Relaxed crystal structures

Mg2TiIr3 (Cmmm), relaxed in r2SCAN:
{"group": "Cmmm", "cell": {"a": 4.36, "b": 13.061, "c": 6.177}, "sites": [["Mg", "2a", 0, 0, 0], ["Mg", "2d", 0, 0, 0.5], ["Mg", "4i", 0, 0.3331, 0], ["Ti", "4j", 0, 0.3366, 0.5], ["Ir", "4l", 0, 0.5, 0.2537], ["Ir", "8n", 0, 0.1692, 0.2585]]}

Mg2Zr2Ti (I4/mmm), relaxed in r2SCAN:
{"group": "I4/mmm", "cell": {"a": 3.045, "c": 23.453}, "sites": [["Mg", "4e", 0, 0, 0.1978], ["Zr", "4e", 0, 0, 0.4105], ["Ti", "2a", 0, 0, 0]]}

Mg5Ti13O30 (Pm), relaxed in r2SCAN:
{"group": "Pm", "cell": {"a": 5.206, "b": 10.01, "c": 10.553, "beta": 96.34}, "sites": [["Mg", "1a", 0, 0, 0], ["Mg", "1a", 0.3288, 0, 0.3316], ["Mg", "1a", 0.6613, 0, 0.6648], ["Mg", "1b", 0.3141, 0.5, 0.5349], ["Mg", "1b", 0.9838, 0.5, 0.2035], ["Ti", "1b", 0.649, 0.5, 0.8685], ["Ti", "2c", 0.0984, 0.3127, 0.9809], ["Ti", "2c", 0.214, 0.1829, 0.5551], ["Ti", "2c", 0.4346, 0.3179, 0.3113], ["Ti", "2c", 0.5495, 0.1818, 0.8875], ["Ti", "2c", 0.7681, 0.3133, 0.6425], ["Ti", "2c", 0.8783, 0.183, 0.2235], ["O", "1a", 0.0188, 0, 0.1939], ["O", "1a", 0.3519, 0, 0.5267], ["O", "1a", 0.6892, 0, 0.8618], ["O", "1b", 0.293, 0.5, 0.3407], ["O", "1b", 0.6203, 0.5, 0.6787], ["O", "1b", 0.9512, 0.5, 0.0035], ["O", "2c", 0.0651, 0.3635, 0.5849], ["O", "2c", 0.1339, 0.1883, 0.371], ["O", "2c", 0.1806, 0.3162, 0.1619], ["O", "2c", 0.2478, 0.1388, 0.9485], ["O", "2c", 0.4032, 0.3687, 0.9172], ["O", "2c", 0.4671, 0.1863, 0.7047], ["O", "2c", 0.5129, 0.3143, 0.4965], ["O", "2c", 0.5787, 0.1371, 0.2821], ["O", "2c", 0.7333, 0.3635, 0.2514], ["O", "2c", 0.8047, 0.1895, 0.0375], ["O", "2c", 0.8407, 0.3176, 0.8292], ["O", "2c", 0.9128, 0.1368, 0.6166]]}

Mg2TiIr3 (P-3m1), relaxed in r2SCAN:
{"group": "P-3m1", "cell": {"a": 4.353, "c": 5.344}, "sites": [["Ti", "1a", 0, 0, 0], ["Mg", "2d", "1/3", "2/3", 0.341], ["Ir", "1b", 0, 0, 0.5], ["Ir", "2d", "1/3", "2/3", 0.8416]]}
